Relaxed surfaces of ScTi2N3 (C2/m)

Miller indices refer to the conventional cell with roughly a = 5.3 Å, b = 9.2 Å, c = 5.3 Å, beta = 109.5°. A slab's termination, or an adsorbate's site, needn't be the most stable one. Unless it was free, the lattice is the bulk crystal's, which may come from another functional.

A (10-1) slab (30 N, 10 Sc and 20 Ti atoms), relaxed in r2SCAN:
60
Lattice="6.0996 0 0 0 9.131 0 0 0 23.5967" pbc="T T F"
N 1.602 0 7.474
N 4.488 0 7.489
Sc 0.001 1.548 7.466
N 1.562 3.08 7.454
N 4.538 3.084 7.465
N 4.538 6.047 7.465
N 1.562 6.051 7.454
Sc 0.001 7.583 7.466
Ti 3.058 1.531 7.627
Ti 3.05 4.565 7.643
Ti 6.051 4.565 7.636
Ti 3.058 7.6 7.627
Ti 1.479 0 9.64
N 3.059 1.491 9.599
N 6.068 1.497 9.629
Ti 4.583 3.018 9.641
N 3.092 4.565 9.633
Ti 4.583 6.113 9.641
N 3.059 7.64 9.599
N 6.068 7.634 9.629
Ti 4.601 0 9.663
Sc 1.497 3.036 9.671
N 6.037 4.565 9.654
Sc 1.497 6.095 9.671
N 1.448 0 11.812
N 4.62 0 11.784
Sc 3.034 1.522 11.798
Ti 6.084 1.523 11.798
N 1.488 3.066 11.833
N 4.58 3.066 11.764
Ti 3.034 4.565 11.798
Ti 6.084 4.565 11.798
N 1.488 6.065 11.833
N 4.58 6.065 11.764
Sc 3.034 7.609 11.798
Ti 6.084 7.608 11.798
Ti 1.467 0 13.934
Sc 4.571 3.036 13.926
N 0.03 4.565 13.943
Sc 4.571 6.095 13.926
Ti 4.589 0 13.957
N 0 1.497 13.967
N 3.009 1.491 13.998
Ti 1.485 3.018 13.956
N 2.976 4.565 13.964
Ti 1.485 6.113 13.956
N 0 7.634 13.967
N 3.009 7.64 13.998
Ti 3.009 1.531 15.97
Ti 0.016 4.565 15.961
Ti 3.018 4.565 15.954
Ti 3.009 7.6 15.97
N 1.58 0 16.107
N 4.466 0 16.123
Sc 6.067 1.548 16.131
N 1.53 3.084 16.131
N 4.506 3.08 16.143
N 1.53 6.047 16.131
N 4.506 6.051 16.143
Sc 6.067 7.583 16.131

A (131) slab (30 N, 10 Sc and 20 Ti atoms), relaxed in r2SCAN:
60
Lattice="6.819 0 0 2.7516 8.179 0 0 0 23.6028" pbc="T T F"
N 5.744 0.359 7.463
N 1.716 1.759 7.482
N 4.424 3.014 7.459
N 7.23 4.415 7.5
Sc 5.128 5.092 7.474
N 3.015 5.762 7.489
N 5.886 7.184 7.474
Sc 3.768 7.86 7.458
Ti 3.767 1.038 7.644
Ti 2.365 3.738 7.64
Ti 7.857 6.452 7.639
Ti 6.525 2.398 7.659
N 3.725 1.005 9.637
N 2.358 3.766 9.595
N 5.145 5.144 9.636
N 7.862 6.444 9.605
N 3.815 7.834 9.638
Sc 5.816 0.334 9.674
Ti 1.708 1.655 9.651
N 6.528 2.404 9.656
Sc 4.448 3.081 9.677
Ti 7.137 4.448 9.663
Ti 3.157 5.833 9.663
Ti 5.786 7.161 9.659
N 5.813 0.377 11.839
Ti 3.762 1.028 11.801
N 1.711 1.68 11.764
Ti 6.512 2.397 11.759
N 4.491 3.073 11.847
Sc 2.407 3.762 11.808
N 7.141 4.415 11.806
Ti 5.138 5.118 11.801
N 3.135 5.82 11.796
Sc 7.869 6.474 11.795
N 5.785 7.162 11.756
Ti 3.764 7.838 11.844
Sc 1.708 1.723 13.929
Ti 4.49 3.074 13.944
Ti 7.119 4.403 13.94
Ti 3.139 5.788 13.94
Sc 5.828 7.155 13.926
N 3.748 7.832 13.947
Ti 5.817 0.401 13.952
N 3.799 1.052 13.966
N 6.461 2.402 13.964
N 2.414 3.792 13.998
N 5.131 5.091 13.967
N 7.918 6.47 14.008
Ti 3.751 7.838 15.944
Ti 3.758 1.019 15.959
Ti 2.419 3.784 15.964
Ti 7.911 6.497 15.963
N 5.808 0.298 16.121
N 1.781 1.698 16.14
Sc 6.508 2.376 16.145
N 4.39 3.052 16.129
N 7.261 4.474 16.114
Sc 5.148 5.143 16.129
N 3.046 5.82 16.103
N 5.852 7.222 16.143
